Relaxed surfaces of Hf6Co16Ge7 (Fm-3m)

Miller indices refer to the conventional cell with roughly a = 11.5 Å. A slab's termination, or an adsorbate's site, needn't be the most stable one. Unless it was free, the lattice is the bulk crystal's, which may come from another functional.

A (331) slab (64 Co, 28 Ge and 24 Hf atoms, net moment 0.7 μB), relaxed in r2SCAN with the first 44 atoms held:
116
Lattice="8.1296 0 0 4.0648 17.7181 0 0 0 25.7599" pbc="T T F"
Ge 0 0 11.104
Ge 4.065 0 11.104
Ge 2.032 8.859 11.104
Ge 6.097 8.859 11.104
Hf 1.681 5.981 11.421
Hf 6.449 5.981 11.421
Co 6.019 16.373 11.421
Co 10.24 16.373 11.421
Co 4.065 7.424 11.523
Co 4.065 2.225 11.861
Hf 4.065 14.437 11.877
Co 6.882 14.062 11.966
Co 9.377 14.062 11.966
Co 8.13 8.181 12.071
Co 4.065 4.734 12.157
Ge 2.032 3.264 12.423
Ge 6.097 3.264 12.423
Ge 8.13 12.123 12.423
Co 8.13 1.793 12.689
Co 8.13 16.065 12.775
Co 6.882 10.184 12.88
Co 9.377 10.184 12.88
Co 8.13 4.302 12.985
Hf 4.065 9.809 12.968
Co 4.065 16.821 13.323
Hf 2.384 0.547 13.424
Hf 5.746 0.547 13.424
Co 2.111 7.873 13.425
Co 6.019 7.873 13.425
Ge 4.065 6.528 13.742
Ge 8.13 6.528 13.742
Ge 6.097 15.387 13.742
Ge 10.162 15.387 13.742
Co 2.111 5.183 14.059
Co 6.019 5.183 14.059
Hf 5.746 12.509 14.059
Hf 10.513 12.509 14.059
Co 8.13 13.952 14.16
Hf 4.065 3.246 14.515
Co 8.13 8.753 14.499
Co 1.247 2.872 14.603
Co 6.882 2.872 14.603
Co 4.065 14.708 14.708
Co 8.13 11.262 14.794
Co 5.31 14.906 7.649
Co 10.95 14.906 7.649
Co 8.13 3.292 7.717
Hf 8.13 14.298 7.882
Co 4.065 3.695 8.156
Co 6.133 12.525 8.247
Co 10.126 12.525 8.247
Ge 2.009 2.208 8.312
Ge 6.12 2.208 8.312
Ge 8.13 11.155 8.322
Hf 1.655 5.139 8.385
Hf 6.474 5.139 8.385
Ge 4.065 11.17 8.374
Co 6.121 9.882 8.848
Co 10.139 9.882 8.848
Co 8.13 0.979 8.863
Hf 6.338 17.143 8.898
Hf 9.921 17.143 8.898
Co 4.065 13.41 9.072
Co 2.725 7.531 9.256
Co 5.405 7.531 9.256
Hf 8.13 7.983 9.316
Co 4.065 1.637 9.39
Co 4.065 15.941 9.472
Ge 4.065 5.645 9.789
Ge 6.053 14.435 9.841
Ge 10.206 14.435 9.841
Co 4.065 9.49 10.016
Co 8.13 12.946 10.065
Co 2.798 3.648 10.203
Co 5.332 3.648 10.203
Hf 8.13 3.248 10.342
Co 8.13 15.488 10.261
Co 8.13 10.314 10.662
Co 1.969 1.338 10.766
Co 6.161 1.338 10.766
Hf 5.739 11.725 10.814
Hf 10.52 11.725 10.814
Ge 8.13 0.925 15.016
Ge 6.041 9.779 15.007
Ge 10.218 9.779 15.007
Co 4.065 8.306 15.281
Co 8.13 4.891 15.472
Co 5.315 16.707 15.516
Co 10.944 16.707 15.516
Hf 8.13 16.408 15.58
Co 4.065 10.831 15.758
Co 4.065 5.589 16.048
Hf 1.768 7.084 15.97
Hf 6.362 7.084 15.97
Co 6.173 14.383 16.15
Co 10.086 14.383 16.15
Ge 2.055 4.237 16.458
Ge 6.075 4.237 16.458
Ge 8.13 12.988 16.454
Ge 4.065 13.062 16.477
Hf 2.373 1.329 16.564
Hf 5.757 1.329 16.564
Co 6.115 11.672 16.622
Co 10.145 11.672 16.622
Co 8.13 2.695 16.786
Hf 8.13 9.888 16.962
Co 4.065 15.358 17.079
Co 4.065 3.219 17.195
Co 2.72 9.327 17.227
Co 5.41 9.327 17.227
Co 8.13 0.082 17.379
Ge 4.065 7.404 17.597
Co 8.13 15.012 17.765
Ge 6.098 16.397 17.784
Ge 10.161 16.397 17.784
Co 8.13 17.61 17.957

A (210) slab (64 Co, 28 Ge and 24 Hf atoms), relaxed in r2SCAN with the first 47 atoms held:
116
Lattice="11.497 0 0 -5.7485 12.8541 0 0 0 25.8517" pbc="T T F"
Hf 5.749 0.445 10.862
Co 3.756 5.244 11.034
Co 7.741 5.244 11.034
Co -1.382 10.901 11.208
Co 1.382 10.901 11.208
Co -1.382 4.425 11.307
Co 1.382 4.425 11.307
Hf 5.749 9.22 11.48
Co -1.992 6.821 11.823
Co 1.992 6.821 11.823
Ge 0 2.571 11.925
Hf 3.371 2.571 11.925
Hf 8.126 2.571 11.925
Ge -2.874 8.998 11.925
Ge 2.874 8.998 11.925
Co -3.756 11.174 12.027
Co 3.756 11.174 12.027
Hf 0 8.776 12.369
Co 1.382 0.717 12.543
Co 10.115 0.717 12.543
Co 4.367 7.094 12.642
Co 7.13 7.094 12.642
Co -1.992 12.752 12.816
Co 1.992 12.752 12.816
Hf 5.749 4.697 12.988
Ge 2.874 5.142 13.21
Ge 8.623 5.142 13.21
Ge 0 11.569 13.21
Ge 5.749 11.569 13.21
Hf 0 5.586 13.432
Co -1.992 10.385 13.605
Co 1.992 10.385 13.605
Co -1.382 3.189 13.779
Co 1.382 3.189 13.779
Co 4.367 9.566 13.878
Co 7.13 9.566 13.878
Hf 5.749 1.508 14.051
Co -3.756 11.963 14.393
Co 3.756 11.963 14.393
Ge 2.874 1.285 14.495
Ge 8.623 1.285 14.495
Hf -2.377 7.712 14.495
Hf 2.377 7.712 14.495
Ge 5.749 7.712 14.495
Co 3.756 3.462 14.598
Co 7.741 3.462 14.598
Hf 0 1.063 14.94
Co -1.535 9.747 7.626
Co 1.536 9.748 7.626
Ge -2.895 7.801 7.926
Ge 2.895 7.801 7.926
Ge 0 1.334 8.123
Hf 0 7.555 8.072
Hf 5.749 8.035 8.462
Co -3.819 12.75 8.472
Co 3.818 12.75 8.472
Co 4.417 5.809 8.673
Co 7.08 5.809 8.673
Co -1.389 12.178 8.666
Co 1.389 12.178 8.666
Hf 0 4.023 9.104
Co 3.985 1.677 9.313
Co 7.512 1.677 9.312
Ge 2.898 3.807 9.291
Ge 8.599 3.807 9.291
Co -1.985 6.029 9.383
Co 1.986 6.029 9.383
Ge 0 10.26 9.371
Hf -3.37 10.301 9.454
Hf 3.37 10.301 9.454
Hf 5.748 3.638 9.857
Co 1.44 1.958 9.981
Co 10.056 1.958 9.98
Co -1.395 8.412 10.017
Co 1.395 8.412 10.017
Co 3.749 7.613 10.216
Co 7.748 7.613 10.216
Hf 5.749 12.458 10.424
Ge 2.873 0.043 10.637
Ge 8.624 0.043 10.638
Ge 0 6.414 10.663
Ge 5.749 6.422 10.719
Co 4.355 5.846 15.101
Co 7.142 5.846 15.101
Co -1.367 12.242 15.212
Co 1.367 12.242 15.212
Co -1.952 5.07 15.443
Co 1.952 5.07 15.443
Hf 0 9.832 15.498
Ge 0 3.806 15.78
Ge -2.866 10.247 15.776
Ge 2.866 10.247 15.776
Ge 5.749 3.801 15.852
Hf 5.748 10.668 15.935
Co 2.03 2.647 16.237
Co 9.467 2.646 16.237
Co 4.351 1.828 16.413
Co 7.147 1.828 16.413
Co 4.318 8.363 16.393
Co 7.179 8.363 16.393
Hf 0 6.756 16.515
Co 3.645 4.216 16.926
Co 7.851 4.217 16.926
Hf -3.258 12.79 16.938
Hf 3.259 12.789 16.937
Co -1.915 8.54 17.093
Co 1.916 8.54 17.095
Ge 5.748 0.02 17.189
Hf 5.748 6.337 17.189
Ge 2.943 6.475 17.153
Ge 8.553 6.476 17.154
Co -1.391 10.945 17.577
Co 1.392 10.945 17.577
Co -3.986 10.295 17.862
Co 3.985 10.294 17.862
Ge 0 9.087 18.257
